Relaxed point defects in Ge2Mg2AlP5 (P21)

Each is one defect in a periodic cell, named by the atoms that it adds and removes. Nearby atoms may have rearranged, and its site needn't be the most stable one. Unless it was free, the lattice is the bulk crystal's, which may come from another functional.

One P vacancy (Al8Ge16Mg16P39, charge +3), relaxed in r2SCAN:
79
Lattice="0.8936 6.4517 -7.9639 0.8936 -6.4517 -7.9639 -16.9477 0 -0.0624" pbc="T T T"
Mg -11.253 -0.044 -14.533
P -8.912 -0.915 -14.203
Mg -4.753 -0.067 -13.67
P -2.405 -0.881 -13.239
Mg -14.86 -0.021 -12.912
P -12.575 -0.91 -12.587
P -8.232 2.335 -12.186
Al -8.31 -0.047 -12.07
Al -6.051 -3.245 -11.863
Al -6.101 3.205 -11.787
P -6.122 -0.868 -11.725
P -1.607 2.322 -11.444
Ge -1.692 -0.027 -11.222
Mg 0.725 -3.139 -11.149
Mg 0.706 3.272 -11.09
P 0.536 -0.645 -10.947
P -11.943 -4.142 -10.678
Ge -11.833 -0.036 -10.593
P -11.927 2.299 -10.642
Mg -9.603 -3.266 -10.257
P -9.64 -0.728 -10.198
Mg -9.597 3.203 -10.232
Mg -3.166 -3.169 -9.81
Ge -5.253 -0.014 -9.762
P -5.403 -4.142 -9.736
P -5.297 2.332 -9.728
P -3.029 -0.716 -9.442
Mg -2.957 3.226 -9.435
P -15.605 -4.158 -8.974
Ge -15.408 0.041 -9.023
P -15.557 2.361 -8.915
P -13.212 -0.719 -8.83
P -13.157 5.725 -8.821
Mg -13.171 -3.23 -8.704
Mg -13.193 3.204 -8.675
Al -8.685 -0.023 -8.122
P -8.734 -4.101 -8.007
P -6.459 -0.839 -7.96
P -8.702 2.356 -8.007
P -6.451 5.583 -7.971
Al -6.567 -3.201 -7.889
Al -6.5 3.197 -7.857
Mg -1.962 0.012 -7.28
Mg -1.956 5.868 -7.323
P -1.934 2.564 -7.178
Ge -16.088 -3.107 -7.088
P 0.426 -0.886 -7.129
P 0.458 5.564 -7.108
Ge 0.337 3.224 -6.998
Mg -12.167 -0.041 -6.591
P -12.136 -3.963 -6.507
P -12.119 2.485 -6.511
Ge -9.941 -3.249 -6.216
P -9.826 -0.911 -6.243
Ge -9.927 3.198 -6.219
P -5.671 -3.959 -5.768
Mg -5.657 0.02 -5.716
P -5.543 2.54 -5.749
Ge -3.341 3.22 -5.405
P -3.288 -0.886 -5.29
P -15.608 -3.957 -5.061
P -15.639 2.496 -5.095
Ge -3.741 -3.091 -5.016
Mg -15.756 -0.004 -4.931
Ge -13.439 3.217 -4.753
Ge -13.382 -3.224 -4.701
P -13.463 -0.908 -4.621
P -9.096 2.347 -4.234
Al -9.2 -0.031 -4.122
P -7.017 -0.873 -3.791
P -2.469 2.35 -3.453
Ge -2.52 0.023 -3.272
P -0.327 -0.69 -2.969
Ge -12.716 -0.02 -2.635
P -10.523 -0.711 -2.246
Ge -6.171 -0.029 -1.816
P -3.933 -0.666 -1.568
Ge -16.257 -0.053 -1.033
Al -9.565 -0.032 -0.159

One P vacancy (Al8Ge16Mg16P39, charge -3), loosely relaxed in r2SCAN:
79
Lattice="0.8936 6.4517 -7.9639 0.8936 -6.4517 -7.9639 -16.9477 0 -0.0624" pbc="T T T"
Mg -1.032 -0.151 -15.205
Mg -11.335 -0.043 -14.565
P -8.949 -0.872 -14.197
Mg -4.683 -0.038 -13.652
P -2.412 -0.964 -13.262
Mg -14.96 0.007 -12.942
P -12.624 -0.878 -12.584
P -8.185 2.385 -12.154
Al -8.29 -0.008 -12.061
Al -6.065 -3.259 -11.816
Al -5.979 3.203 -11.806
P -6.122 -0.864 -11.721
Mg 0.699 -3.345 -11.322
Ge -1.645 -0.052 -11.286
P -1.56 2.313 -11.277
P 0.513 -0.855 -11.021
P -11.981 -4.104 -10.67
Ge -11.887 0 -10.572
P -12.016 2.358 -10.611
Mg 0.818 3.032 -10.604
Mg -9.664 -3.232 -10.226
P -9.651 -0.68 -10.207
Mg -9.669 3.211 -10.237
P -5.32 -4.119 -9.701
Ge -5.201 -0.033 -9.745
P -5.31 2.33 -9.679
P -2.996 -0.729 -9.458
Mg -2.915 -3.278 -9.386
Mg -2.898 3.109 -9.281
Ge -15.503 0.261 -9.182
P -15.569 -4.064 -8.958
P -13.269 -0.677 -8.855
P -13.205 5.71 -8.845
Mg -13.255 -3.177 -8.692
Mg -13.51 3.166 -8.658
Al -8.668 -0.021 -8.113
P -8.704 -4.069 -7.981
P -8.733 2.374 -8.012
P -6.46 5.585 -7.954
P -6.449 -0.867 -7.941
Al -6.465 -3.261 -7.796
Al -6.516 3.178 -7.793
Ge 0.73 3.258 -7.591
P 0.431 -0.876 -7.254
Mg -1.867 0.136 -7.295
P 0.465 5.601 -7.165
P -1.957 -4.034 -7.133
P -1.694 2.631 -7.131
Ge 0.262 -3.208 -7.023
Mg -12.244 0.004 -6.63
P -12.15 2.544 -6.552
P -12.167 -3.942 -6.489
Ge -9.961 -3.236 -6.187
P -9.866 -0.875 -6.237
Ge -9.963 3.215 -6.209
P -5.486 -3.931 -5.691
Mg -5.546 -0.032 -5.683
P -5.671 2.493 -5.683
Ge -3.337 3.106 -5.496
P -15.608 2.489 -5.425
Ge -3.218 -3.244 -5.336
P -3.185 -0.896 -5.331
P -15.74 -3.912 -4.993
Mg -15.854 -0.027 -5.047
Ge -13.51 3.218 -4.779
Ge -13.537 -3.215 -4.71
P -13.505 -0.87 -4.633
P -9.155 2.377 -4.191
Al -9.187 -0.01 -4.108
P -7.004 -0.86 -3.77
P -2.563 2.284 -3.413
Ge -2.524 -0.043 -3.266
P -0.307 -0.808 -2.942
Ge -12.764 0.009 -2.623
P -10.537 -0.692 -2.245
Ge -6.098 -0.031 -1.786
P -3.911 -0.777 -1.515
Ge -16.31 0.083 -1.04
Al -9.563 -0.016 -0.154

One P vacancy (Al8Ge16Mg16P39, charge +1), relaxed in r2SCAN:
79
Lattice="0.8936 6.4517 -7.9639 0.8936 -6.4517 -7.9639 -16.9477 0 -0.0624" pbc="T T T"
Mg -1.062 -0.027 -15.275
Mg -11.302 -0.045 -14.529
P -8.947 -0.89 -14.213
Mg -4.672 -0.031 -13.698
P -2.321 -0.902 -13.282
Mg -14.891 -0.024 -12.994
P -12.612 -0.909 -12.561
P -8.204 2.368 -12.15
Al -8.284 -0.023 -12.088
Al -5.969 -3.251 -11.888
Al -6.006 3.203 -11.853
P -6.102 -0.864 -11.775
P -1.646 2.324 -11.322
Ge -1.733 -0.012 -11.236
Mg 0.718 -3.242 -11.126
Mg 0.66 3.235 -11.064
P 0.537 -0.643 -10.979
P -11.938 -4.126 -10.628
Ge -11.838 0.008 -10.609
P -12.092 2.349 -10.576
Mg -9.578 -3.251 -10.254
P -9.641 -0.692 -10.208
Mg -9.675 3.2 -10.227
P -5.342 -4.124 -9.752
Ge -5.244 -0.026 -9.789
P -5.326 2.323 -9.746
P -3.048 -0.756 -9.482
Mg -2.98 -3.296 -9.432
Mg -2.988 3.206 -9.379
Ge -15.406 -0.41 -9.035
P -15.542 -4.064 -8.888
P -13.166 -0.657 -8.782
P -13.25 5.719 -8.794
Mg -13.191 -3.246 -8.623
Mg -13.442 3.198 -8.567
Al -8.663 -0.017 -8.116
P -8.71 -4.087 -7.991
P -6.449 -0.863 -7.976
P -8.71 2.37 -8.012
P -6.442 5.59 -7.986
Al -6.486 -3.251 -7.851
Al -6.483 3.198 -7.863
Mg -1.98 0.032 -7.33
Ge 0.527 3.209 -7.323
P -1.971 -3.947 -7.16
P -1.806 2.534 -7.237
P 0.378 5.57 -7.161
P 0.358 -0.898 -7.113
Ge 0.242 -3.257 -7
Mg -12.166 -0.027 -6.482
P -12.161 2.498 -6.48
P -12.138 -3.954 -6.444
Ge -9.926 -3.251 -6.183
P -9.828 -0.902 -6.239
Ge -9.939 3.213 -6.223
P -5.466 2.52 -5.79
P -5.512 -3.931 -5.749
Mg -5.561 -0.026 -5.727
Ge -3.299 -3.227 -5.37
Ge -3.22 3.203 -5.446
P -3.206 -0.888 -5.323
P -15.676 2.556 -5.198
P -15.697 -3.945 -5.072
Mg -15.824 0.052 -4.95
Ge -13.504 -3.214 -4.705
Ge -13.497 3.198 -4.706
P -13.535 -0.883 -4.583
P -9.063 2.37 -4.237
Al -9.177 -0.018 -4.118
P -6.996 -0.862 -3.806
P -2.506 2.341 -3.421
Ge -2.548 -0.002 -3.289
P -0.334 -0.711 -2.944
Ge -12.757 -0.026 -2.587
P -10.539 -0.703 -2.248
Ge -6.125 -0.019 -1.831
P -3.917 -0.709 -1.539
Ge -16.338 0.062 -1.012
Al -9.555 -0.026 -0.16

One P vacancy (Al8Ge16Mg16P39, charge -1), loosely relaxed in r2SCAN:
79
Lattice="0.8936 6.4517 -7.9639 0.8936 -6.4517 -7.9639 -16.9477 0 -0.0624" pbc="T T T"
Mg -1.095 0.044 -15.253
Mg -11.34 -0.087 -14.556
P -8.955 -0.9 -14.222
Mg -4.678 -0.029 -13.689
P -2.357 -0.906 -13.291
Mg -14.931 0.021 -12.881
P -12.615 -0.918 -12.563
P -8.198 2.363 -12.167
Al -8.283 -0.032 -12.093
Al -5.979 -3.254 -11.895
Al -6.001 3.204 -11.858
P -6.101 -0.866 -11.768
Ge -1.63 -0.036 -11.273
P -1.6 2.318 -11.325
Mg 0.728 -3.27 -11.126
P 0.538 -0.782 -10.951
Mg 0.743 3.082 -10.788
P -11.939 -4.17 -10.633
Ge -11.849 -0.029 -10.575
P -12.076 2.326 -10.576
Mg -9.6 -3.263 -10.262
P -9.624 -0.706 -10.226
Mg -9.683 3.176 -10.237
P -5.326 -4.117 -9.757
Ge -5.209 -0.026 -9.786
P -5.328 2.33 -9.743
P -3.003 -0.711 -9.491
Mg -2.953 -3.245 -9.428
Mg -2.963 3.174 -9.383
Ge -15.375 0.264 -9.136
P -15.53 -4.084 -8.889
P -13.207 -0.73 -8.846
P -13.284 5.616 -8.808
Mg -13.201 -3.225 -8.661
Mg -13.606 3.028 -8.605
Al -8.661 -0.039 -8.13
P -8.701 -4.091 -7.997
P -6.436 -0.863 -7.978
P -8.715 2.356 -8.014
P -6.454 5.591 -7.983
Al -6.491 3.195 -7.856
Al -6.472 -3.255 -7.847
Mg -1.866 0.014 -7.304
Ge 0.501 3.369 -7.293
P -1.948 -3.887 -7.164
P 0.49 -0.817 -7.208
P -1.796 2.546 -7.224
P 0.339 5.701 -7.071
Ge 0.299 -3.155 -7.016
Mg -12.212 -0.054 -6.606
P -12.163 -3.984 -6.457
P -12.195 2.486 -6.502
P -9.846 -0.908 -6.252
Ge -9.955 -3.265 -6.198
Ge -9.975 3.196 -6.235
P -5.472 2.52 -5.787
P -5.493 -3.925 -5.742
Mg -5.547 -0.025 -5.726
Ge -3.258 -3.212 -5.364
Ge -3.208 3.199 -5.447
P -3.199 -0.877 -5.32
P -15.681 2.514 -5.213
P -15.731 -3.901 -5.019
Mg -15.85 -0.015 -4.969
Ge -13.528 -3.229 -4.696
Ge -13.522 3.184 -4.705
P -13.511 -0.894 -4.619
P -9.075 2.359 -4.244
Al -9.197 -0.032 -4.125
P -7.002 -0.857 -3.809
P -2.509 2.317 -3.41
Ge -2.532 -0.026 -3.27
P -0.332 -0.789 -2.898
Ge -12.792 -0.068 -2.596
P -10.552 -0.723 -2.251
Ge -6.12 -0.021 -1.825
P -3.923 -0.727 -1.522
Ge -16.357 0.058 -0.976
Al -9.568 -0.034 -0.172

One P vacancy (Al8Ge16Mg16P39, charge +2, atomic moments summing to 0.5 μB), loosely relaxed in r2SCAN:
79
Lattice="0.8936 6.4517 -7.9639 0.8936 -6.4517 -7.9639 -16.9477 0 -0.0624" pbc="T T T"
Mg -11.26 -0.041 -14.53
P -8.917 -0.908 -14.195
Mg -4.758 -0.008 -13.684
P -2.416 -0.873 -13.231
Mg -14.876 -0.015 -12.889
P -12.583 -0.907 -12.582
P -8.207 2.346 -12.177
Al -8.29 -0.036 -12.066
Al -6.027 -3.247 -11.86
Al -6.046 3.208 -11.818
P -6.105 -0.868 -11.732
P -1.674 2.337 -11.44
Ge -1.679 0.015 -11.229
Mg 0.692 -3.167 -11.136
Mg 0.629 3.232 -11.077
P 0.531 -0.676 -10.938
P -11.949 -4.137 -10.671
Ge -11.835 -0.028 -10.589
P -11.933 2.31 -10.64
Mg -9.606 -3.254 -10.257
P -9.637 -0.716 -10.198
Mg -9.591 3.201 -10.237
Ge -5.236 -0.018 -9.758
P -5.395 -4.135 -9.726
Mg -3.128 -3.189 -9.695
P -5.318 2.329 -9.729
Mg -2.981 3.235 -9.466
P -3.008 -0.708 -9.444
P -15.59 -4.155 -8.962
Ge -15.416 0.034 -9.026
P -15.561 2.359 -8.905
P -13.208 -0.71 -8.82
P -13.17 5.728 -8.816
Mg -13.173 -3.221 -8.689
Mg -13.204 3.205 -8.669
Al -8.669 -0.024 -8.116
P -8.752 -4.099 -8.014
P -6.454 -0.857 -7.966
P -8.709 2.358 -8.001
P -6.453 5.577 -7.971
Al -6.563 -3.235 -7.854
Al -6.498 3.19 -7.849
Mg -1.978 0.053 -7.261
Mg -1.975 5.916 -7.312
P -1.952 2.597 -7.184
Ge -16.143 -3.109 -7.081
P 0.418 -0.88 -7.126
P 0.446 5.574 -7.092
Ge 0.314 3.23 -6.997
Mg -12.164 -0.034 -6.583
P -12.14 -3.959 -6.496
P -12.123 2.493 -6.499
Ge -9.937 -3.252 -6.203
P -9.825 -0.909 -6.24
Ge -9.926 3.202 -6.205
P -5.655 -3.929 -5.762
Mg -5.596 -0.032 -5.72
P -5.538 2.514 -5.749
Ge -3.456 -3.243 -5.416
Ge -3.347 3.232 -5.394
P -3.244 -0.911 -5.322
P -15.66 2.491 -5.092
P -15.631 -3.947 -5.044
Mg -15.784 -0.018 -4.914
Ge -13.402 -3.214 -4.701
Ge -13.46 3.215 -4.745
P -13.473 -0.895 -4.617
P -9.086 2.353 -4.221
Al -9.183 -0.028 -4.122
P -7.003 -0.867 -3.792
P -2.502 2.339 -3.441
Ge -2.549 0 -3.309
P -0.351 -0.71 -2.957
Ge -12.719 -0.018 -2.627
P -10.521 -0.711 -2.248
Ge -6.166 -0.023 -1.814
P -3.935 -0.659 -1.565
Ge -16.28 -0.055 -1.031
Al -9.563 -0.032 -0.156

One P vacancy (Al8Ge16Mg16P39, charge -2, atomic moments summing to 0.4 μB), relaxed in r2SCAN:
79
Lattice="0.8936 6.4517 -7.9639 0.8936 -6.4517 -7.9639 -16.9477 0 -0.0624" pbc="T T T"
Mg -1.061 -0.034 -15.241
Mg -11.339 -0.052 -14.557
P -8.957 -0.885 -14.21
Mg -4.68 -0.033 -13.678
P -2.378 -0.928 -13.289
Mg -14.95 0.018 -12.907
P -12.622 -0.893 -12.574
P -8.191 2.372 -12.167
Al -8.288 -0.022 -12.078
Al -6.015 -3.258 -11.865
P -6.11 -0.866 -11.752
Al -5.992 3.202 -11.845
Ge -1.633 -0.047 -11.284
P -1.554 2.311 -11.298
Mg 0.73 -3.313 -11.189
P 0.524 -0.827 -10.984
P -11.953 -4.128 -10.644
Ge -11.873 -0.011 -10.571
P -12.01 2.344 -10.601
Mg 0.818 3.036 -10.63
Mg -9.62 -3.248 -10.248
P -9.641 -0.694 -10.218
Mg -9.656 3.202 -10.238
Ge -5.206 -0.031 -9.772
P -5.324 -4.118 -9.733
P -5.323 2.329 -9.724
P -3.003 -0.726 -9.487
Mg -2.934 -3.264 -9.413
Mg -2.938 3.144 -9.357
Ge -15.467 0.285 -9.16
P -15.549 -4.086 -8.901
P -13.261 -0.682 -8.852
P -13.24 5.675 -8.822
Mg -13.233 -3.186 -8.675
Mg -13.539 3.114 -8.666
Al -8.666 -0.03 -8.124
P -8.701 -4.08 -7.99
P -6.442 -0.865 -7.963
P -8.72 2.365 -8.011
P -6.455 5.589 -7.976
Al -6.466 -3.258 -7.821
Al -6.499 3.188 -7.832
Ge 0.554 3.289 -7.413
Mg -1.868 0.041 -7.306
P -1.954 -3.955 -7.153
P 0.463 -0.856 -7.231
P -1.789 2.558 -7.19
P 0.394 5.639 -7.11
Ge 0.283 -3.188 -6.999
Mg -12.238 -0.021 -6.619
P -12.167 -3.952 -6.474
P -12.189 2.521 -6.531
Ge -9.958 -3.247 -6.195
P -9.862 -0.887 -6.248
Ge -9.979 3.206 -6.23
P -5.476 -3.928 -5.717
Mg -5.545 -0.031 -5.709
P -5.555 2.509 -5.744
Ge -3.263 3.165 -5.456
Ge -3.226 -3.232 -5.344
P -3.193 -0.892 -5.324
P -15.651 2.496 -5.291
P -15.739 -3.906 -4.981
Mg -15.856 -0.032 -5.006
Ge -13.533 -3.221 -4.698
Ge -13.521 3.206 -4.734
P -13.508 -0.88 -4.622
P -9.108 2.37 -4.229
Al -9.194 -0.02 -4.12
P -7.004 -0.86 -3.797
P -2.522 2.302 -3.41
Ge -2.522 -0.035 -3.272
P -0.323 -0.813 -2.919
Ge -12.781 -0.021 -2.607
P -10.545 -0.698 -2.249
Ge -6.109 -0.025 -1.814
P -3.916 -0.75 -1.525
Ge -16.339 0.057 -1.006
Al -9.566 -0.024 -0.163

One Mg vacancy (Al8Ge16Mg15P40, charge -2), loosely relaxed in r2SCAN:
79
Lattice="0.8936 6.4517 -7.9639 0.8936 -6.4517 -7.9639 -16.9477 0 -0.0624" pbc="T T T"
Mg -1.037 -0.012 -15.255
Mg -11.328 -0.013 -14.549
P -8.948 -0.876 -14.207
Mg -4.672 -0.023 -13.689
P -2.342 -0.896 -13.278
Mg -14.958 -0.051 -12.921
P -12.627 -0.899 -12.595
P -8.167 2.38 -12.192
Al -8.275 -0.009 -12.08
Al -5.983 -3.237 -11.864
Al -5.983 3.215 -11.866
P -6.083 -0.847 -11.742
P -1.608 2.336 -11.365
Mg 0.738 -3.401 -11.152
Ge -1.63 -0.018 -11.247
Mg 0.716 3.335 -11.105
P 0.533 -0.83 -10.922
P -11.932 -4.131 -10.685
P -11.935 2.346 -10.681
Ge -11.874 0.003 -10.608
Mg -9.618 -3.245 -10.275
Mg -9.608 3.215 -10.267
P -9.644 -0.688 -10.225
P -5.315 -4.104 -9.737
Ge -5.199 -0.008 -9.749
P -5.307 2.351 -9.738
Mg -2.943 -3.235 -9.391
P -2.98 -0.691 -9.444
Mg -2.924 3.181 -9.389
Ge -15.476 -0.045 -8.979
P -15.552 -4.136 -8.889
P -15.584 2.308 -8.941
P -13.213 -0.709 -8.84
P -13.199 5.731 -8.821
Mg -13.217 -3.243 -8.708
Mg -13.239 3.192 -8.692
Al -8.704 -0.011 -8.12
P -8.719 -4.064 -8.012
P -6.47 -0.846 -7.963
P -8.707 2.382 -8.013
P -6.465 5.61 -7.985
Al -6.495 -3.244 -7.852
Al -6.49 3.215 -7.858
P -1.933 -3.933 -7.159
Mg -1.776 -0.062 -7.203
P -1.932 2.479 -7.153
P 0.391 5.518 -7.149
Ge 0.319 -3.172 -7.011
Ge 0.327 3.179 -6.987
P 0.609 -0.852 -6.924
P -12.159 -3.928 -6.486
Mg -12.361 -0.057 -6.501
P -12.141 2.494 -6.496
Ge -9.964 -3.23 -6.209
P -9.911 -0.868 -6.239
Ge -9.954 3.215 -6.216
P -5.517 -3.924 -5.764
P -5.518 2.538 -5.768
Mg -5.546 -0.014 -5.72
Ge -3.287 -3.235 -5.389
Ge -3.282 3.203 -5.391
P -3.226 -0.894 -5.304
P -15.626 2.263 -5.162
P -15.694 -4.007 -5.097
Ge -13.545 3.207 -4.75
Ge -13.54 -3.149 -4.729
P -13.849 -0.83 -4.608
P -9.059 2.381 -4.23
Al -9.187 -0.013 -4.122
P -6.994 -0.847 -3.804
P -2.56 2.329 -3.389
Ge -2.492 -0.027 -3.263
P -0.237 -0.596 -3.111
Ge -12.811 -0.036 -2.703
P -10.555 -0.691 -2.275
Ge -6.105 -0.013 -1.816
P -3.912 -0.73 -1.514
Ge -16.335 -0.032 -1.079
Al -9.587 -0.009 -0.183

One Mg vacancy (Al8Ge16Mg15P40, charge -1, atomic moments summing to 0.5 μB), loosely relaxed in r2SCAN:
79
Lattice="0.8936 6.4517 -7.9639 0.8936 -6.4517 -7.9639 -16.9477 0 -0.0624" pbc="T T T"
Mg -1.04 -0.035 -15.253
Mg -11.318 0.005 -14.574
P -8.944 -0.865 -14.211
Mg -4.676 -0.025 -13.691
P -2.347 -0.913 -13.275
Mg -14.962 -0.063 -12.888
P -12.609 -0.866 -12.612
P -8.164 2.391 -12.195
Al -8.262 0.004 -12.088
Al -5.974 -3.236 -11.864
Al -5.979 3.219 -11.863
P -6.081 -0.849 -11.746
P -1.632 2.311 -11.362
Ge -1.645 -0.039 -11.24
Mg 0.704 -3.421 -11.089
Mg 0.676 3.302 -11.066
P 0.522 -0.848 -10.903
P -11.926 -4.095 -10.692
P -11.938 2.376 -10.688
Ge -11.856 0.028 -10.629
Mg -9.599 -3.225 -10.274
Mg -9.604 3.229 -10.277
P -9.635 -0.672 -10.238
Ge -5.193 -0.016 -9.754
P -5.327 -4.113 -9.735
P -5.311 2.34 -9.738
Mg -2.958 -3.25 -9.392
P -2.979 -0.708 -9.432
Mg -2.933 3.171 -9.384
Ge -15.475 -0.077 -8.961
P -15.546 -4.166 -8.853
P -13.204 -0.703 -8.879
P -15.565 2.276 -8.919
P -13.227 5.748 -8.842
Mg -13.226 -3.232 -8.716
Mg -13.238 3.212 -8.696
Al -8.686 0.003 -8.134
P -8.731 -4.056 -8.008
P -6.464 -0.845 -7.969
P -8.708 2.395 -8.023
P -6.485 5.613 -7.987
Al -6.502 -3.242 -7.852
Al -6.489 3.218 -7.864
P -1.944 -3.953 -7.161
Mg -1.776 -0.074 -7.185
P -1.92 2.462 -7.146
P 0.391 5.489 -7.104
Ge 0.296 -3.189 -7.015
Ge 0.336 3.145 -6.981
P 0.629 -0.88 -6.885
Mg -12.259 0.003 -6.621
P -12.174 -3.897 -6.492
P -12.136 2.537 -6.502
Ge -9.965 -3.215 -6.202
P -9.875 -0.858 -6.248
Ge -9.942 3.23 -6.222
P -5.525 -3.927 -5.766
P -5.519 2.532 -5.775
Mg -5.549 -0.019 -5.721
Ge -3.296 -3.253 -5.386
Ge -3.285 3.191 -5.391
P -3.224 -0.912 -5.294
P -15.735 -4.003 -5.082
P -15.62 2.305 -5.095
Ge -13.53 3.244 -4.756
Ge -13.581 -3.181 -4.743
P -13.683 -0.812 -4.713
P -9.055 2.395 -4.236
Al -9.187 0.004 -4.128
P -7.001 -0.843 -3.801
P -2.575 2.303 -3.389
Ge -2.493 -0.047 -3.257
P -0.25 -0.638 -3.076
Ge -12.834 0.014 -2.691
P -10.584 -0.678 -2.296
Ge -6.112 -0.019 -1.811
P -3.917 -0.737 -1.517
Ge -16.378 -0.055 -1.055
Al -9.6 0.002 -0.191

One Al vacancy (Al7Ge16Mg16P40, charge -3), relaxed in r2SCAN:
79
Lattice="0.8936 6.4517 -7.9639 0.8936 -6.4517 -7.9639 -16.9477 0 -0.0624" pbc="T T T"
Mg -1.098 -0.012 -15.275
Mg -11.281 -0.026 -14.569
P -8.944 -0.846 -14.178
Mg -4.735 -0.032 -13.663
P -2.358 -0.894 -13.284
Mg -14.947 0.012 -12.955
P -12.674 -0.91 -12.673
P -8.169 2.325 -12.14
Al -8.361 -0.053 -12.007
Al -6.032 -3.261 -11.846
Al -6.015 3.193 -11.813
P -6.135 -0.877 -11.748
P -1.656 2.346 -11.369
Ge -1.658 -0.002 -11.254
Mg 0.677 -3.238 -11.055
Mg 0.669 3.214 -11.049
P 0.561 -0.712 -10.945
P -11.892 -4.112 -10.689
Ge -11.769 -0.059 -10.711
P -11.926 2.309 -10.716
Mg -9.549 -3.121 -10.215
P -9.649 -0.622 -10.137
Mg -9.545 3.095 -10.134
P -5.333 -4.125 -9.721
Ge -5.295 -0.084 -9.714
P -5.351 2.3 -9.699
P -3.023 -0.702 -9.52
Mg -3.004 -3.231 -9.405
Mg -3.019 3.174 -9.405
Ge -15.389 -0.018 -9.002
P -15.516 -4.12 -8.877
P -13.151 -0.689 -8.883
P -15.52 2.329 -8.877
P -13.194 5.726 -8.873
Mg -13.153 -3.214 -8.696
Mg -13.144 3.183 -8.695
P -8.726 -4.084 -7.962
P -6.605 -0.842 -8.021
P -6.456 5.595 -7.965
Al -6.518 -3.17 -7.861
P -8.722 2.234 -7.914
Al -6.615 3.188 -7.859
Mg -1.997 -0.024 -7.313
P -1.975 -3.933 -7.157
P -1.973 2.51 -7.152
P 0.35 5.553 -7.155
P 0.365 -0.889 -7.144
Ge 0.269 -3.231 -7.014
Ge 0.27 3.207 -7.007
Mg -11.936 -0.06 -6.649
P -12.114 -3.947 -6.507
P -12.075 2.496 -6.503
P -9.623 -0.907 -6.298
Ge -9.851 3.249 -6.231
Ge -9.906 -3.173 -6.12
P -5.559 -3.939 -5.75
Mg -5.718 -0.056 -5.82
P -5.562 2.514 -5.768
Ge -3.361 -3.223 -5.389
Ge -3.363 3.208 -5.384
P -3.305 -0.874 -5.33
P -15.68 -3.915 -5.084
P -15.686 2.494 -5.082
Mg -15.775 -0.031 -4.978
Ge -13.451 -3.202 -4.763
Ge -13.459 3.209 -4.778
P -13.434 -0.859 -4.704
Al -9.233 -0.079 -4.151
P -9.102 2.347 -4.19
P -7.015 -0.866 -3.775
P -2.549 2.342 -3.394
Ge -2.581 -0.003 -3.306
P -0.357 -0.714 -2.989
Ge -12.699 -0.01 -2.67
P -10.53 -0.755 -2.221
Ge -6.142 -0.022 -1.811
P -3.919 -0.73 -1.536
Ge -16.318 -0.015 -1.048
Al -9.579 -0.006 -0.139

One Al vacancy (Al7Ge16Mg16P40, charge -2, atomic moments summing to 0.5 μB), loosely relaxed in r2SCAN:
79
Lattice="0.8936 6.4517 -7.9639 0.8936 -6.4517 -7.9639 -16.9477 0 -0.0624" pbc="T T T"
Mg -1.086 -0.008 -15.251
Mg -11.29 -0.015 -14.588
P -8.954 -0.86 -14.222
Mg -4.738 -0.035 -13.641
P -2.366 -0.886 -13.262
Mg -14.968 0.007 -12.933
P -12.677 -0.9 -12.683
P -8.168 2.326 -12.16
Al -8.381 -0.049 -12.061
Al -6.035 -3.26 -11.84
Al -6.019 3.191 -11.814
P -6.17 -0.875 -11.733
P -1.676 2.349 -11.35
Ge -1.714 0.006 -11.221
Mg 0.676 -3.232 -11.048
Mg 0.664 3.209 -11.046
P 0.51 -0.708 -10.917
P -11.906 -4.117 -10.703
Ge -11.775 -0.051 -10.719
P -11.922 2.311 -10.72
Mg -9.576 -3.145 -10.258
P -9.642 -0.65 -10.199
Mg -9.549 3.099 -10.157
P -5.328 -4.125 -9.72
Ge -5.365 -0.048 -9.715
P -5.367 2.316 -9.69
P -3.098 -0.712 -9.469
Mg -2.994 -3.243 -9.389
Mg -3.021 3.182 -9.383
Ge -15.404 -0.01 -8.991
P -15.522 -4.117 -8.871
P -13.161 -0.692 -8.906
P -15.525 2.333 -8.872
P -13.193 5.727 -8.89
Mg -13.164 -3.214 -8.714
Mg -13.152 3.187 -8.705
P -8.747 -4.117 -8.011
P -6.45 5.604 -7.95
Al -6.547 -3.27 -7.852
P -6.539 -0.907 -7.875
P -8.716 2.233 -7.941
Al -6.618 3.205 -7.849
Mg -1.99 -0.013 -7.297
P -1.968 -3.932 -7.143
P 0.365 -0.888 -7.131
P -1.971 2.518 -7.141
P 0.36 5.556 -7.149
Ge 0.277 -3.228 -7.001
Ge 0.275 3.212 -7.001
Mg -11.914 -0.044 -6.718
P -12.105 -3.927 -6.525
P -12.08 2.497 -6.515
P -9.554 -0.918 -6.356
Ge -9.86 3.239 -6.255
Ge -9.885 -3.206 -6.158
P -5.557 2.544 -5.757
P -5.558 -3.937 -5.739
Mg -5.663 0.002 -5.701
Ge -3.353 -3.224 -5.381
Ge -3.351 3.218 -5.371
P -3.286 -0.876 -5.315
P -15.672 -3.917 -5.074
P -15.687 2.498 -5.075
Mg -15.748 -0.029 -4.976
Ge -13.444 -3.2 -4.769
Ge -13.463 3.216 -4.787
P -13.384 -0.857 -4.744
Al -9.19 -0.061 -4.17
P -9.097 2.353 -4.215
P -7.001 -0.871 -3.746
P -2.549 2.346 -3.383
Ge -2.566 0.003 -3.291
P -0.348 -0.716 -2.986
Ge -12.702 -0.011 -2.692
P -10.522 -0.761 -2.277
Ge -6.123 -0.021 -1.786
P -3.906 -0.725 -1.518
Ge -16.318 -0.008 -1.046
Al -9.579 -0.04 -0.182
